Relaxed point defects in Pd2InGa (P4/mmm)

Each is one defect in a periodic cell, named by the atoms that it adds and removes. Nearby atoms may have rearranged, and its site needn't be the most stable one. Unless it was free, the lattice is the bulk crystal's, which may come from another functional.

One interstitial H atom (Ga8HIn8Pd16), relaxed in r2SCAN with the lattice free:
33
Lattice="-6.1785 -6.209 0 -12.3569 0 0 30.8923 -0.0001 -6.7563" pbc="T T T"
In 20.087 -4.649 -6.751
In 26.265 -1.507 -6.751
H 13.908 -6.183 -5.24
Pd 12.374 -3.131 -4.861
Pd 15.442 -3.131 -4.861
Pd 9.263 -3.025 -4.861
Pd 18.553 -3.025 -4.861
Pd 6.235 -6.183 -4.839
Pd 9.224 -6.183 -4.839
Pd 12.212 -6.183 -4.849
Pd 15.604 -6.183 -4.849
Ga 4.697 -4.619 -3.369
Ga 7.73 -4.593 -3.385
Ga 10.763 -4.619 -3.369
Ga 13.908 -1.563 -3.385
Ga 4.584 -1.538 -3.369
Ga 10.875 -1.538 -3.369
Ga 1.551 -4.639 -3.345
Ga 7.73 -1.517 -3.345
Pd -9.238 -6.183 -1.922
Pd -6.133 -6.183 -1.883
Pd -3.122 -6.183 -1.883
Pd -0.017 -6.183 -1.922
Pd -0.013 -3.117 -1.908
Pd 3.115 -3.117 -1.908
Pd -6.191 -3.04 -1.908
Pd -3.063 -3.04 -1.908
In -4.627 -4.564 -0.074
In -10.806 -1.593 -0.074
In -13.882 -4.63 -0.006
In -7.73 -4.63 -0.006
In -7.703 -1.526 -0.006
In -1.551 -1.526 -0.006
